Relaxed structures: P42/mnm MgF2(101) on Pbcm PbO(100)

1 cell of MgF2(101) on 1 of PbO(100), with [010] along [001]; the film is strained by +3.0% and +0.1% in the plane and −1.1% along its normal. The learned potential PET-MAD placed the film on the substrate, for up to three pairs of terminations. DFT then relaxed up to 6 Å on each side of the interface, with the rest of the substrate held and the rest of the film rigid, and the same atoms of each slab alone.

The interface (32 F, 16 Mg, 16 O and 16 Pb atoms), relaxed in r2SCAN+rVV10:
80
Lattice="4.724 0 0 0 5.5022 0 0 0 56" pbc="T T F"
Pb 3.555 2.788 6.913
Pb 1.193 5.42 6.911
O 1.194 3.232 7.476
O 3.555 4.978 7.475
O 1.192 0.485 9.066
O 3.557 2.225 9.069
Pb 3.558 0.038 9.63
Pb 1.196 2.67 9.634
Pb 3.543 2.809 12.842
Pb 1.181 5.444 12.842
O 1.181 3.254 13.412
O 3.543 4.999 13.412
O 1.181 0.503 15.004
O 3.543 2.248 15.004
Pb 3.543 0.058 15.574
Pb 1.181 2.693 15.574
Pb 3.543 2.809 18.757
Pb 1.181 5.444 18.757
O 1.181 3.254 19.327
O 3.543 4.999 19.327
O 1.181 0.503 20.919
O 3.543 2.248 20.919
Pb 3.543 0.058 21.489
Pb 1.181 2.693 21.489
Pb 3.462 2.783 24.732
Pb 1.109 5.41 24.726
O 1.105 3.227 25.288
O 3.463 4.966 25.305
O 1.126 0.472 26.88
O 3.442 2.223 26.895
Pb 3.452 0.031 27.45
Pb 1.095 2.664 27.445
F 1.911 1.158 30.098
F 2.393 3.915 30.151
Mg 3.213 2.366 30.847
Mg 1.069 5.118 30.831
F 4.235 0.714 31.477
F 0.05 3.461 31.482
F 2.419 2.23 32.629
F 1.85 4.991 32.628
Mg 3.337 0.604 33.302
Mg 0.939 3.359 33.301
F 0.058 1.734 34.039
F 4.213 4.483 34.039
F 2.427 0.542 35.084
F 1.845 3.294 35.083
Mg 0.954 1.665 35.817
Mg 3.317 4.416 35.817
F 0.045 0.055 36.558
F 4.228 2.807 36.557
F 1.868 1.603 37.573
F 2.404 4.355 37.573
Mg 3.317 2.747 38.315
Mg 0.954 5.498 38.315
F 4.228 1.138 39.055
F 0.045 3.888 39.055
F 2.404 2.686 40.071
F 1.868 5.436 40.071
Mg 3.317 1.078 40.812
Mg 0.954 3.829 40.812
F 0.045 2.219 41.553
F 4.228 4.971 41.552
F 2.404 1.016 42.569
F 1.868 3.767 42.569
Mg 0.954 2.16 43.31
Mg 3.317 4.911 43.31
F 0.045 0.549 44.051
F 4.228 3.301 44.05
F 1.86 2.096 45.083
F 2.413 4.848 45.083
Mg 0.978 0.478 45.821
Mg 3.295 3.23 45.821
F 4.235 1.618 46.5
F 0.04 4.368 46.501
F 1.879 0.372 47.65
F 2.395 3.123 47.649
Mg 3.453 1.477 48.281
Mg 0.822 4.228 48.283
F 4.718 2.704 49.042
F 4.278 5.454 49.042

The strained slab of P42/mnm MgF2(101) alone (32 F and 16 Mg atoms), relaxed in r2SCAN+rVV10:
48
Lattice="4.724 0 0 0 5.5022 0 0 0 32" pbc="T T F"
F 1.891 1.148 6.529
F 2.345 3.899 6.529
Mg 3.166 2.367 7.275
Mg 1.071 5.118 7.276
F 4.22 0.715 7.911
F 0.017 3.466 7.911
F 2.39 2.225 9.062
F 1.847 4.976 9.062
Mg 3.323 0.605 9.734
Mg 0.914 3.356 9.734
F 0.036 1.737 10.475
F 4.201 4.488 10.475
F 2.409 0.545 11.513
F 1.829 3.296 11.512
Mg 0.938 1.671 12.25
Mg 3.301 4.422 12.251
F 0.028 0.06 12.991
F 4.211 2.812 12.99
F 1.852 1.609 14.007
F 2.387 4.36 14.007
Mg 0.938 0.001 14.748
Mg 3.301 2.752 14.748
F 4.211 1.143 15.488
F 0.028 3.893 15.489
F 2.387 2.691 16.505
F 1.852 5.442 16.504
Mg 3.301 1.083 17.246
Mg 0.938 3.834 17.246
F 0.028 2.224 17.987
F 4.211 4.976 17.986
F 2.387 1.022 19.002
F 1.852 3.772 19.002
Mg 0.938 2.165 19.744
Mg 3.301 4.916 19.744
F 0.028 0.554 20.485
F 4.211 3.307 20.484
F 1.843 2.101 21.516
F 2.396 4.853 21.517
Mg 0.961 0.483 22.254
Mg 3.278 3.235 22.254
F 4.218 1.624 22.933
F 0.023 4.373 22.934
F 1.862 0.377 24.083
F 2.378 3.129 24.083
Mg 3.436 1.482 24.714
Mg 0.805 4.234 24.716
F 4.702 2.709 25.476
F 4.261 5.459 25.475
